Relaxed structures from a DFT study of an ordered monolayer of the thiol C12H10S (R-SH → RS* + ½ H2, R = biphenyl-4-yl) on bare W(110)

They can include metastable forms, forms that only their symmetry keeps from distorting, and reference structures, such as a clean host or a free molecule. Many lattices were held, and may come from another functional. Learned potentials proposed many of the starting structures, and made any amorphous part.

A slab (24 C, 18 H, 2 S and 24 W atoms), relaxed in rev-vdW-DF2 with the first 12 atoms held:
68
Lattice="0 7.7436 0 -5.4756 0 0 0 0 36" pbc="T T F"
W -4.563 1.291 1
W -1.825 1.291 1
W -2.738 3.872 1
W 0 3.872 1
W -3.65 6.453 1
W -0.913 6.453 1
W -2.738 0 3.235
W 0 0 3.235
W -3.65 2.581 3.235
W -0.913 2.581 3.235
W -4.563 5.162 3.235
W -1.825 5.162 3.235
W -4.564 1.296 5.486
W -1.829 1.283 5.481
W -2.741 3.861 5.484
W -0.01 3.872 5.492
W -0.901 6.448 5.498
W -3.641 6.467 5.466
W -2.797 0.029 7.702
W -3.589 2.548 7.729
W -0.93 2.61 7.693
W -4.53 5.148 7.671
W -1.855 5.178 7.698
W -5.463 7.705 7.699
S -4.998 3.546 9.448
S -1.454 6.877 9.507
H -3.648 0.612 10.857
C -4.88 3.63 11.233
H -2.992 4.689 11.202
C -1.776 7.33 11.222
H -1.28 2.595 11.545
C -2.908 0.311 11.609
C -3.816 4.32 11.822
H -5.412 6.394 11.866
C -0.457 3.146 12.012
C -0.825 6.951 12.172
C -3.075 0.652 12.952
H -3.966 1.225 13.219
C -3.838 4.569 13.191
C -0.466 3.408 13.381
C -1.003 7.298 13.506
H -3.003 5.131 13.615
C -2.131 0.285 13.936
H -1.313 3.037 13.96
C -4.918 4.153 14.002
H -0.234 6.991 14.217
H -4.177 1.721 15.104
C -2.295 0.66 15.365
C -4.997 4.521 15.439
H -3.134 5.649 15.478
C -3.403 1.41 15.808
H -1.417 3.512 15.835
C -3.996 5.303 16.05
H -0.464 7.442 16.062
C -0.609 4.123 16.244
C -1.34 0.288 16.335
C -3.546 1.776 17.146
H -4.416 2.363 17.449
C -4.071 5.662 17.395
C -0.682 4.48 17.59
C -1.483 0.653 17.672
H -3.277 6.278 17.825
C -2.586 1.401 18.088
H -1.541 4.148 18.178
C -5.151 5.248 18.177
H -0.718 0.348 18.39
H -2.699 1.69 19.136
H -5.21 5.527 19.232

A slab (24 C, 18 H, 2 S and 24 W atoms), relaxed in rev-vdW-DF2 with the first 12 atoms held:
68
Lattice="0 7.7436 0 -5.4756 0 0 0 0 36" pbc="T T F"
W -4.563 1.291 1
W -1.825 1.291 1
W -2.738 3.872 1
W 0 3.872 1
W -3.65 6.453 1
W -0.913 6.453 1
W -2.738 0 3.235
W 0 0 3.235
W -3.65 2.581 3.235
W -0.913 2.581 3.235
W -4.563 5.162 3.235
W -1.825 5.162 3.235
W -3.662 6.468 5.433
W -4.58 1.3 5.511
W -1.837 1.294 5.491
W -5.473 3.874 5.481
W -2.727 3.871 5.515
W -0.917 6.451 5.495
W -1.874 5.18 7.641
W -2.765 0.012 7.68
W -3.633 2.577 7.731
W -4.564 5.177 7.66
W -5.404 7.693 7.697
W -0.958 2.608 7.846
S -1.335 0.721 9.458
S -4.917 3.684 9.489
H -2.813 5.106 10.88
C -1.434 0.66 11.236
C -4.693 4.085 11.225
H -3.378 1.604 11.273
H -5.017 7.382 11.48
C -3.558 4.801 11.624
H -1.096 3.217 11.84
C -2.545 1.222 11.871
C -0.384 0.122 11.984
C -0.193 3.738 12.158
C -3.391 5.126 12.967
H -2.492 5.682 13.243
C -2.551 1.344 13.256
C -0.409 0.246 13.372
C -0.013 4.07 13.498
H -3.416 1.827 13.717
C -4.343 4.757 13.946
H -5.038 7.587 13.931
C -1.46 0.908 14.041
H -0.8 3.784 14.199
H -2.302 6.192 15.128
C -4.159 5.083 15.384
C -1.396 1.189 15.498
H -3.245 2.341 15.577
C -3.054 5.833 15.834
H -4.994 0.137 15.859
C -2.392 1.955 16.138
H -0.48 4.056 16.078
C -0.319 0.741 16.29
C -5.086 4.654 16.357
C -2.888 6.146 17.183
C -2.32 2.254 17.497
H -2.02 6.733 17.491
C -0.245 1.043 17.649
C -4.922 4.97 17.704
H -3.11 2.858 17.949
C -3.822 5.718 18.128
H -4.868 0.678 18.227
C -1.246 1.798 18.264
H -0.191 4.622 18.424
H -3.692 5.965 19.184
H -1.187 2.033 19.33

A slab (24 C, 18 H, 2 S and 24 W atoms), relaxed in rev-vdW-DF2 with the first 12 atoms held:
68
Lattice="-4.563 5.1624 0 -3.6504 -5.1624 0 0 0 36" pbc="T T F"
W -2.738 -3.872 1
W -6.388 -1.291 1
W -3.65 -1.291 1
W -0.913 -1.291 1
W -4.563 1.291 1
W -1.825 1.291 1
W -4.563 -2.581 3.235
W -1.825 -2.581 3.235
W -5.476 0 3.235
W -2.738 0 3.235
W 0 0 3.235
W -3.65 2.581 3.235
W -6.394 -1.285 5.461
W -3.652 -1.29 5.497
W -7.3 1.285 5.488
W -4.565 1.295 5.493
W -1.825 1.292 5.495
W -5.47 3.865 5.454
W -4.606 -2.562 7.69
W -1.851 -2.55 7.687
W -8.197 -0.014 7.698
W -5.45 -0.029 7.703
W -2.694 -0.023 7.685
W -3.671 2.597 7.708
S -3.189 -3.579 9.46
S -4.072 0.981 9.472
C -3.29 -3.728 11.249
H -1.176 -0.079 11.166
C -3.905 0.954 11.26
H -4.563 -1.1 11.409
H -3.285 3.025 11.364
H -1.717 -2.283 11.566
C -0.515 0.505 11.815
C -3.536 2.122 11.934
C -2.414 -2.982 12.037
C -4.249 -0.205 11.957
C -0.531 0.349 13.202
C -4.194 -0.2 13.347
C -3.506 2.119 13.328
C -2.434 -3.158 13.419
H -1.232 -0.356 13.658
H -4.458 -1.11 13.893
H -3.219 3.033 13.857
C -3.322 -4.063 14.019
H -6.308 2.573 14.048
C -3.825 0.958 14.058
C -3.334 -4.2 15.503
C -3.794 0.939 15.535
H -6.297 -0.486 15.552
H -2.919 -1.038 15.667
H -4.926 -2.766 15.792
H -4.661 2.912 15.775
C -6.998 0.103 16.149
C -3.313 -0.186 16.227
C -4.212 -3.433 16.282
C -4.264 2.03 16.286
C -6.976 0.011 17.54
C -3.301 -0.22 17.62
C -4.184 -3.518 17.674
C -4.268 1.99 17.679
H -6.261 -0.657 18.023
H -2.901 -1.098 18.132
H -4.666 2.84 18.238
C -3.284 -4.376 18.308
H -4.877 -2.915 18.263
C -3.785 0.866 18.352
H -3.261 -4.441 19.399
H -3.785 0.837 19.445

A slab (24 C, 18 H, 2 S and 28 W atoms), relaxed in rev-vdW-DF2 with the first 14 atoms held:
72
Lattice="-9.1259 2.5812 0 -0.9126 -5.1624 0 0 0 36" pbc="T T F"
W -2.738 -3.872 1
W -9.126 -1.291 1
W -6.388 -1.291 1
W -3.65 -1.291 1
W -0.913 -1.291 1
W -7.301 1.291 1
W -4.563 1.291 1
W -7.301 -2.581 3.235
W -4.563 -2.581 3.235
W -1.825 -2.581 3.235
W -8.213 0 3.235
W -5.476 0 3.235
W -2.738 0 3.235
W 0 0 3.235
W -5.472 -3.865 5.494
W -2.738 -3.873 5.507
W -9.129 -1.294 5.48
W -6.396 -1.29 5.479
W -3.65 -1.276 5.493
W -0.922 -1.314 5.472
W -7.287 1.303 5.469
W -7.301 -2.587 7.651
W -4.566 -2.581 7.717
W -1.864 -2.532 7.708
W -8.179 0.023 7.683
W -5.502 -0.028 7.715
W -2.712 -0.011 7.694
W -0.005 -0.005 7.673
S -9.464 -1.047 9.434
S -4.184 0.968 9.505
H -7.259 1.793 10.475
H -2.841 -3.315 11.115
C -8.799 -1.385 11.075
C -3.511 0.377 11.068
C -8.17 -2.616 11.275
H -5.014 -1.17 11.275
C -3.317 -4.151 11.636
C -4.148 -0.676 11.732
H -9.313 0.541 11.93
C -8.828 -0.428 12.091
C -7.564 -2.888 12.495
H -6.186 1.295 12.625
C -2.837 -4.587 12.867
C -3.651 -1.107 12.961
H -1.987 -4.059 13.303
C -8.216 -0.716 13.311
H -4.146 -1.95 13.448
C -7.577 -1.952 13.549
C -2.524 -0.5 13.556
H -8.245 0.052 14.088
H -5.065 1.056 14.213
H -0.992 -5.091 14.682
C -6.989 -2.289 14.87
C -1.985 -0.967 14.857
C -6.212 -3.452 15.055
C -0.706 -0.574 15.302
H -3.736 -2.136 15.408
C -2.732 -1.819 15.695
H -7.828 -0.575 15.913
C -7.22 -1.477 15.997
C -5.715 -3.798 16.312
H -4.209 0.453 16.421
C -0.203 -1.004 16.529
H -8.335 1.907 16.844
C -2.222 -2.261 16.916
C -0.957 -1.853 17.343
C -6.712 -1.816 17.251
C -5.964 -2.983 17.419
H -2.826 -2.928 17.536
H -6.914 -1.162 18.104
H -0.558 -2.198 18.3
H -5.575 -3.254 18.404

A slab (24 C, 18 H, 2 S and 28 W atoms), relaxed in rev-vdW-DF2 with the first 14 atoms held:
72
Lattice="-9.1259 2.5812 0 -0.9126 -5.1624 0 0 0 36" pbc="T T F"
W -2.738 -3.872 1
W -9.126 -1.291 1
W -6.388 -1.291 1
W -3.65 -1.291 1
W -0.913 -1.291 1
W -7.301 1.291 1
W -4.563 1.291 1
W -7.301 -2.581 3.235
W -4.563 -2.581 3.235
W -1.825 -2.581 3.235
W -8.213 0 3.235
W -5.476 0 3.235
W -2.738 0 3.235
W 0 0 3.235
W -5.472 -3.865 5.495
W -2.738 -3.873 5.507
W -9.129 -1.293 5.481
W -6.395 -1.289 5.48
W -3.65 -1.276 5.494
W -0.922 -1.314 5.472
W -7.287 1.304 5.469
W -7.299 -2.588 7.651
W -4.567 -2.581 7.719
W -1.865 -2.53 7.707
W -8.179 0.024 7.681
W -5.501 -0.027 7.717
W -2.712 -0.01 7.694
W -0.004 -0.004 7.671
S -9.463 -1.045 9.434
S -4.18 0.965 9.51
H -7.218 1.802 10.429
H -2.821 -3.321 11.097
C -8.77 -1.39 11.062
C -3.49 0.37 11.066
C -8.127 -2.616 11.239
H -4.99 -1.178 11.291
C -3.289 -4.159 11.623
C -4.117 -0.686 11.736
H -9.286 0.523 11.943
C -8.791 -0.443 12.087
C -7.503 -2.897 12.449
H -6.113 1.289 12.559
C -2.791 -4.599 12.845
C -3.601 -1.121 12.956
H -1.934 -4.072 13.27
C -8.161 -0.74 13.296
H -4.088 -1.967 13.446
C -7.512 -1.974 13.514
C -2.465 -0.518 13.537
H -8.187 0.019 14.081
H -5.018 1.013 14.147
H -0.922 -5.098 14.635
C -6.906 -2.32 14.824
C -1.902 -0.996 14.823
C -6.141 -3.493 14.994
C -0.62 -0.595 15.256
H -3.63 -2.194 15.382
C -2.625 -1.868 15.66
H -7.706 -0.599 15.884
C -7.109 -1.508 15.957
C -4.714 1.315 16.241
H -4.131 0.396 16.337
C -9.22 1.543 16.469
H -8.225 1.877 16.773
C -2.093 -2.325 16.864
C -6.585 -1.857 17.201
C -0.826 -1.91 17.28
C -5.847 -3.033 17.354
H -2.68 -3.01 17.482
H -6.763 -1.204 18.059
H -0.41 -2.267 18.225
H -5.445 -3.311 18.331

A slab (24 C, 18 H, 2 S and 28 W atoms), relaxed in rev-vdW-DF2 with the first 14 atoms held:
72
Lattice="4.563 10.3248 0 -3.6504 2.5812 0 0 0 36" pbc="T T F"
W -1.825 1.291 1
W -2.738 3.872 1
W 0 3.872 1
W -0.913 6.453 1
W 1.825 6.453 1
W 0.913 9.034 1
W 3.65 9.034 1
W 0 0 3.235
W -0.913 2.581 3.235
W -1.825 5.162 3.235
W 0.913 5.162 3.235
W 0 7.744 3.235
W 2.738 7.744 3.235
W 1.825 10.325 3.235
W 1.836 6.444 5.443
W -2.73 3.878 5.485
W 0 3.867 5.49
W -0.909 6.456 5.498
W 0.912 9.028 5.504
W 3.653 9.035 5.493
W 2.734 11.607 5.49
W -0.014 7.755 7.646
W -3.637 2.585 7.699
W -0.91 2.574 7.706
W -1.824 5.16 7.678
W 0.952 5.166 7.693
W 2.739 7.701 7.697
W 1.837 10.314 7.697
S -0.372 4.212 9.512
S 3.255 9.27 9.503
H -0.103 6.882 10.602
H -1.646 1.508 10.818
C -1.315 5.1 10.777
C 2.448 9.738 11.044
H -2.717 3.492 11.118
C -0.902 6.38 11.162
C -2.361 4.47 11.456
H 1.889 7.706 11.525
C 2.46 11.071 11.46
C 1.882 8.75 11.856
C -1.513 7.008 12.242
H -1.194 8.021 12.501
C 0.708 2.518 12.554
C 1.896 11.408 12.686
H -2.643 2.13 12.994
C 1.127 3.789 12.99
H -0.081 1.99 13.094
C 1.333 9.101 13.087
C 1.331 10.438 13.538
H 0.913 8.306 13.709
C 0.556 4.411 14.206
H -1.231 3.182 14.264
H 2.208 5.789 14.519
H 4.288 10.359 14.452
C -0.66 3.968 14.761
C 1.24 5.439 14.885
C 0.825 10.816 14.877
C 4.215 9.579 15.214
H 0.868 8.802 15.678
C -1.173 4.526 15.93
C 0.648 9.851 15.885
C 0.732 5.993 16.059
H -2.128 4.167 16.323
C 3.831 9.942 16.502
C -0.481 5.545 16.587
H 1.307 6.766 16.576
H -0.943 0.667 16.727
C 0.254 10.211 17.173
H -0.886 5.988 17.5
C 3.681 8.969 17.494
H 0.142 9.436 17.936
H 3.378 9.255 18.504

A slab (12 C, 9 H, 1 S and 16 W atoms), relaxed in rev-vdW-DF2 with the first 8 atoms held:
38
Lattice="5.4756 0 0 -1.8252 5.1624 0 0 0 36" pbc="T T F"
W 0.913 1.291 1
W 3.65 1.291 1
W 0 3.872 1
W 2.738 3.872 1
W 0 0 3.235
W 2.738 0 3.235
W -0.913 2.581 3.235
W 1.825 2.581 3.235
W 0.924 1.284 5.456
W 3.649 1.286 5.511
W 0.004 3.874 5.511
W 2.737 3.872 5.49
W -0.888 2.559 7.644
W 2.694 0.035 7.709
W 1.825 2.559 7.706
W -1.804 5.16 7.701
S 2.375 4.134 9.515
H -0.281 3.575 10.682
C 1.295 5.05 10.659
H 4.577 1.465 10.871
C 0.091 4.507 11.118
C 3.617 1.07 11.223
C 1.199 0.007 12.11
C 2.912 1.7 12.241
H -1.588 4.759 12.425
C 1.679 1.191 12.704
H 3.352 2.581 12.715
H 1.826 3.809 13.478
C 0.95 1.852 13.808
C 1.164 3.211 14.108
H 5.338 0.08 14.431
C 0.033 1.143 14.61
C 0.504 3.83 15.167
H 0.673 4.892 15.359
C 4.841 1.764 15.664
C -0.402 3.112 15.952
H 4.143 1.188 16.276
H -0.926 3.6 16.776

A slab (12 C, 9 H, 1 S and 16 W atoms), relaxed in rev-vdW-DF2 with the first 8 atoms held:
38
Lattice="5.4756 0 0 -1.8252 5.1624 0 0 0 36" pbc="T T F"
W 0.913 1.291 1
W 3.65 1.291 1
W 0 3.872 1
W 2.738 3.872 1
W 0 0 3.235
W 2.738 0 3.235
W -0.913 2.581 3.235
W 1.825 2.581 3.235
W 0.914 1.291 5.49
W 3.647 1.288 5.511
W 0.003 3.876 5.511
W 2.727 3.879 5.456
W 4.539 2.603 7.643
W 5.454 0.002 7.701
W 1.827 2.604 7.707
W 0.958 5.126 7.709
S 1.275 1.029 9.516
C 2.358 0.112 10.656
H 3.932 1.59 10.683
H -0.922 3.694 10.862
C 3.56 0.658 11.118
C 0.035 4.091 11.218
C 2.45 5.157 12.111
C 0.739 3.461 12.238
H 5.236 0.406 12.429
H 0.3 2.579 12.709
C 1.969 3.973 12.705
H 1.818 1.356 13.493
C 2.696 3.315 13.811
C 2.482 1.958 14.119
H -1.691 5.09 14.426
C 3.614 4.027 14.61
C 3.143 1.344 15.18
H 2.972 0.284 15.38
C -1.194 3.412 15.667
C 4.05 2.066 15.961
H -0.496 3.991 16.276
H 4.575 1.582 16.787

A slab (12 C, 9 H, 1 S and 16 W atoms), relaxed in rev-vdW-DF2 with the first 8 atoms held:
38
Lattice="3.6504 5.1624 0 -3.6504 2.5812 0 0 0 36" pbc="T T F"
W -1.825 1.291 1
W 0.913 1.291 1
W 0 3.872 1
W 2.738 3.872 1
W 0 0 3.235
W -0.913 2.581 3.235
W 1.825 2.581 3.235
W 0.913 5.162 3.235
W -1.823 1.289 5.497
W -2.734 3.873 5.501
W -0.011 3.874 5.458
W 2.736 3.869 5.499
W -1.801 5.153 7.64
W 0.001 0.011 7.688
W -0.922 2.61 7.708
W 0.884 5.166 7.704
S 2.223 6.11 9.525
H 1.924 3.417 10.464
C 3.09 5.195 10.825
C 2.704 3.878 11.084
H 0.714 1.676 11.413
C 0.415 0.643 11.619
C -0.353 5.755 12.124
H -0.685 4.731 12.303
C -2.655 2.509 12.664
C 0.627 6.34 12.95
H -1.89 3.003 13.267
H 0.486 3.643 13.46
C 1.212 5.593 14.088
C 1.022 4.204 14.228
H -1.537 2.162 15.045
C 1.958 6.244 15.09
C 1.538 3.504 15.317
H 1.376 2.424 15.388
C 2.486 5.544 16.174
C 2.277 4.168 16.298
H -0.591 0.919 16.933
H -0.951 6.198 17.141
